Relaxed structures from a DFT study of these cases:
- a 2-atom Co cluster on Si(110), with one H on each top Si atom
- a single Co adatom on Si(110), with one H on each top Si atom
- a 3-atom Co cluster on Si(110), with one H on each top Si atom

They can include metastable forms and reference structures, such as a clean host or a free molecule. Learned potentials proposed many of the starting structures, and made any amorphous part.

A slab (Co3H24Si60, net moment 5 μB), relaxed in r2SCAN+rVV10 with the first 24 atoms held:
87
Lattice="11.531 0 0 0 10.8715 0 0 0 28.6" pbc="T T F"
H 0 0.874 2
H 3.844 0.874 2
H 7.687 0.874 2
H 1.922 3.203 2
H 5.766 3.203 2
H 9.609 3.203 2
H 0 6.31 2
H 3.844 6.31 2
H 7.687 6.31 2
H 1.922 8.639 2
H 5.766 8.639 2
H 9.609 8.639 2
Si 0 0 3.214
Si 3.844 0 3.214
Si 7.687 0 3.214
Si 1.922 4.077 3.214
Si 5.766 4.077 3.214
Si 9.609 4.077 3.214
Si 0 5.436 3.214
Si 3.844 5.436 3.214
Si 7.687 5.436 3.214
Si 1.922 9.513 3.214
Si 5.766 9.513 3.214
Si 9.609 9.513 3.214
Si 7.688 1.347 5.143
Si 3.853 1.352 5.128
Si 11.522 1.352 5.128
Si 1.921 2.699 5.101
Si 5.771 2.722 5.139
Si 9.604 2.723 5.139
Si 3.852 6.812 5.121
Si 7.688 6.79 5.13
Si 11.523 6.811 5.122
Si 1.921 8.157 5.137
Si 5.777 8.151 5.124
Si 9.598 8.151 5.125
Si 1.921 4.17 6.924
Si 3.861 10.831 7.022
Si 11.516 10.831 7.023
Si 5.771 4.101 7.055
Si 9.602 4.101 7.055
Si 3.861 5.48 7.052
Si 7.687 5.471 7.079
Si 11.513 5.48 7.053
Si 1.923 9.495 7.076
Si 5.768 9.471 7.065
Si 9.608 9.468 7.068
Si 7.688 10.841 7.062
Si 1.921 2.779 8.735
Si 3.858 1.369 8.873
Si 11.517 1.372 8.871
Si 7.686 1.361 8.957
Si 5.765 2.723 8.956
Si 9.607 2.722 8.956
Si 0.036 6.751 9.045
Si 3.81 6.753 9.043
Si 7.688 6.812 9.039
Si 5.728 8.149 9.032
Si 9.648 8.147 9.034
Si 1.923 8.17 9.04
Co 1.924 1.261 10.335
Si 7.686 0.023 10.886
Si 5.754 4.042 10.894
Si 9.623 4.042 10.893
Si 0.105 5.239 10.888
Si 3.742 5.241 10.886
Si 7.688 5.386 10.924
Si 5.719 9.603 10.902
Si 9.654 9.606 10.901
Si 1.92 9.653 10.89
Si 3.846 0.174 10.983
Si 11.528 0.177 10.981
Si 1.925 3.689 10.969
H 7.687 0.917 12.086
H 5.734 3.114 12.079
H 9.637 3.113 12.076
H 0.173 6.077 12.127
H 3.67 6.079 12.125
H 5.687 8.761 12.139
H 9.689 8.768 12.141
H 7.689 6.24 12.151
H 1.921 8.97 12.218
Co 3.039 1.954 12.349
Co 0.812 1.951 12.35
H 4.105 0.722 12.553
H 11.272 0.722 12.553
H 1.927 1.665 13.605

A slab (Co3H24Si60, net moment 3 μB), relaxed in r2SCAN+rVV10 with the first 24 atoms held:
87
Lattice="11.531 0 0 0 10.8715 0 0 0 28.6" pbc="T T F"
H 0 0.874 2
H 3.844 0.874 2
H 7.687 0.874 2
H 1.922 3.203 2
H 5.766 3.203 2
H 9.609 3.203 2
H 0 6.31 2
H 3.844 6.31 2
H 7.687 6.31 2
H 1.922 8.639 2
H 5.766 8.639 2
H 9.609 8.639 2
Si 0 0 3.214
Si 3.844 0 3.214
Si 7.687 0 3.214
Si 1.922 4.077 3.214
Si 5.766 4.077 3.214
Si 9.609 4.077 3.214
Si 0 5.436 3.214
Si 3.844 5.436 3.214
Si 7.687 5.436 3.214
Si 1.922 9.513 3.214
Si 5.766 9.513 3.214
Si 9.609 9.513 3.214
Si 0.003 1.387 5.081
Si 7.684 1.376 5.101
Si 9.607 2.738 5.13
Si 0.01 6.786 5.146
Si 3.843 6.787 5.122
Si 7.678 6.792 5.135
Si 1.93 8.141 5.128
Si 5.756 8.141 5.125
Si 9.61 8.126 5.122
Si 3.844 1.353 5.152
Si 1.932 2.743 5.156
Si 5.759 2.74 5.152
Si 7.671 10.788 6.929
Si 11.527 10.79 6.886
Si 9.611 4.129 7.03
Si 1.931 4.117 7.09
Si 5.77 4.128 7.074
Si 0.002 5.481 7.111
Si 3.846 5.496 7.08
Si 7.7 5.49 7.094
Si 1.92 9.467 7.07
Si 5.753 9.455 7.072
Si 9.605 9.453 7.057
Si 3.842 10.836 7.069
Si 0.006 1.294 8.695
Si 7.712 1.288 8.765
Si 9.612 2.693 8.849
Si 1.927 2.672 8.942
Si 5.77 2.688 8.924
Si 3.849 1.329 8.981
Si 3.837 6.875 9.013
Si 7.735 6.792 9.09
Si 11.509 6.756 9.129
Si 1.873 8.196 9.078
Si 5.816 8.19 9.081
Si 9.637 8.233 9.098
Co 11.504 2.715 10.444
Co 7.68 2.7 10.584
Si 0.059 0.278 10.744
Si 3.739 5.385 10.812
Si 3.878 0.049 10.942
Si 7.683 0.331 10.906
Si 5.681 4.065 10.874
Si 7.722 5.235 10.907
Si 5.867 9.68 10.948
Si 9.603 9.834 10.924
Si 9.604 3.7 11.044
Si 1.942 3.871 11.006
Si 11.485 5.166 10.951
Si 1.89 9.678 10.956
Co 9.686 1.395 11.685
H 11.487 1.799 11.768
H 3.873 0.982 12.108
H 5.604 3.227 12.124
H 3.768 6.172 12.087
H 7.799 5.938 12.222
H 5.942 8.836 12.181
H 1.775 8.855 12.199
H 9.627 8.987 12.158
H 2.371 3.214 12.281
H 11.464 5.878 12.265
H 9.741 0.89 13.301
H 9.604 1.693 13.335

A slab (Co3H24Si60, net moment 3 μB), relaxed in PBEsol with the first 24 atoms held:
87
Lattice="11.531 0 0 0 10.8715 0 0 0 28.6" pbc="T T F"
H 0 0.874 2
H 3.844 0.874 2
H 7.687 0.874 2
H 1.922 3.203 2
H 5.766 3.203 2
H 9.609 3.203 2
H 0 6.31 2
H 3.844 6.31 2
H 7.687 6.31 2
H 1.922 8.639 2
H 5.766 8.639 2
H 9.609 8.639 2
Si 0 0 3.214
Si 3.844 0 3.214
Si 7.687 0 3.214
Si 1.922 4.077 3.214
Si 5.766 4.077 3.214
Si 9.609 4.077 3.214
Si 0 5.436 3.214
Si 3.844 5.436 3.214
Si 7.687 5.436 3.214
Si 1.922 9.513 3.214
Si 5.766 9.513 3.214
Si 9.609 9.513 3.214
Si 0.003 1.392 5.078
Si 7.683 1.383 5.096
Si 9.608 2.742 5.133
Si 0.017 6.788 5.141
Si 3.846 6.791 5.116
Si 7.679 6.789 5.131
Si 1.933 8.145 5.126
Si 5.759 8.138 5.119
Si 9.611 8.117 5.11
Si 3.844 1.353 5.15
Si 1.934 2.748 5.156
Si 5.756 2.744 5.155
Si 7.665 10.764 6.897
Si 11.512 10.762 6.857
Si 9.619 4.144 7.026
Si 9.594 9.431 7.048
Si 1.94 4.137 7.079
Si 5.771 4.137 7.075
Si 0.005 5.496 7.11
Si 3.854 5.514 7.077
Si 7.7 5.496 7.091
Si 5.746 9.444 7.068
Si 1.919 9.46 7.076
Si 3.842 10.831 7.062
Si 0.044 1.294 8.647
Si 7.778 1.29 8.7
Si 9.635 2.717 8.85
Si 1.955 2.658 8.894
Si 5.823 2.684 8.911
Si 3.894 1.328 8.964
Si 3.845 6.887 9.014
Si 7.724 6.778 9.097
Si 11.496 6.764 9.133
Si 1.868 8.197 9.09
Si 5.827 8.205 9.09
Si 9.613 8.242 9.103
Co 11.522 2.728 10.387
Co 7.732 2.755 10.44
Si 0.053 0.276 10.713
Si 3.771 5.344 10.769
Si 3.89 0.062 10.931
Si 7.679 0.451 10.887
Si 5.682 3.963 10.921
Si 11.468 5.136 10.922
Si 7.692 5.162 10.868
Si 5.906 9.735 10.932
Si 9.583 9.869 10.897
Si 1.963 3.836 10.965
Si 1.895 9.697 10.953
Si 9.62 3.658 11.1
Co 9.701 1.372 11.59
H 11.402 1.815 11.745
H 3.874 1.014 12.097
H 3.786 6.104 12.075
H 9.607 9.019 12.14
H 2.407 3.156 12.238
H 5.415 3.211 12.202
H 7.864 5.842 12.2
H 1.785 8.877 12.213
H 6.008 8.901 12.183
H 0.012 5.83 12.258
H 9.678 0.834 13.12
H 9.548 1.695 13.161

A slab (Co3H24Si60, net moment 3 μB), relaxed in rev-vdW-DF2 with the first 24 atoms held:
87
Lattice="11.531 0 0 0 10.8715 0 0 0 28.6" pbc="T T F"
H 0 0.874 2
H 3.844 0.874 2
H 7.687 0.874 2
H 1.922 3.203 2
H 5.766 3.203 2
H 9.609 3.203 2
H 0 6.31 2
H 3.844 6.31 2
H 7.687 6.31 2
H 1.922 8.639 2
H 5.766 8.639 2
H 9.609 8.639 2
Si 0 0 3.214
Si 3.844 0 3.214
Si 7.687 0 3.214
Si 1.922 4.077 3.214
Si 5.766 4.077 3.214
Si 9.609 4.077 3.214
Si 0 5.436 3.214
Si 3.844 5.436 3.214
Si 7.687 5.436 3.214
Si 1.922 9.513 3.214
Si 5.766 9.513 3.214
Si 9.609 9.513 3.214
Si 0.001 1.386 5.094
Si 7.684 1.378 5.111
Si 9.607 2.745 5.147
Si 3.845 6.787 5.131
Si 7.679 6.785 5.147
Si 1.932 8.147 5.141
Si 5.759 8.142 5.134
Si 9.611 8.123 5.128
Si 3.843 1.35 5.164
Si 1.932 2.747 5.167
Si 5.757 2.744 5.167
Si 0.015 6.784 5.157
Si 7.666 10.781 6.938
Si 11.512 10.779 6.9
Si 1.937 4.125 7.107
Si 5.771 4.125 7.104
Si 9.618 4.129 7.062
Si 0.003 5.489 7.135
Si 3.853 5.505 7.099
Si 7.699 5.489 7.116
Si 5.748 9.449 7.092
Si 9.594 9.438 7.076
Si 1.917 9.466 7.098
Si 3.841 10.839 7.093
Si 0.045 1.285 8.72
Si 7.766 1.282 8.773
Si 9.63 2.715 8.908
Si 3.889 1.325 9.017
Si 1.958 2.671 8.955
Si 5.813 2.694 8.969
Si 3.843 6.881 9.04
Si 7.718 6.772 9.128
Si 1.87 8.197 9.118
Si 5.822 8.205 9.119
Si 9.611 8.229 9.13
Si 11.499 6.76 9.165
Co 11.514 2.728 10.469
Co 7.732 2.752 10.531
Si 0.044 0.235 10.773
Si 3.769 5.385 10.84
Si 7.685 5.197 10.942
Si 3.886 0.052 10.994
Si 7.686 0.41 10.956
Si 1.96 3.875 11.031
Si 5.673 3.995 10.985
Si 11.469 5.173 10.999
Si 1.901 9.667 11.014
Si 5.895 9.705 10.995
Si 9.581 9.825 10.959
Si 9.618 3.679 11.176
Co 9.697 1.381 11.716
H 11.445 1.739 11.81
H 3.782 6.182 12.123
H 3.871 1.003 12.158
H 5.987 8.846 12.229
H 9.616 8.961 12.192
H 2.386 3.182 12.301
H 5.428 3.23 12.262
H 0.002 5.902 12.315
H 7.851 5.913 12.254
H 1.791 8.825 12.258
H 9.677 0.834 13.302
H 9.562 1.661 13.348
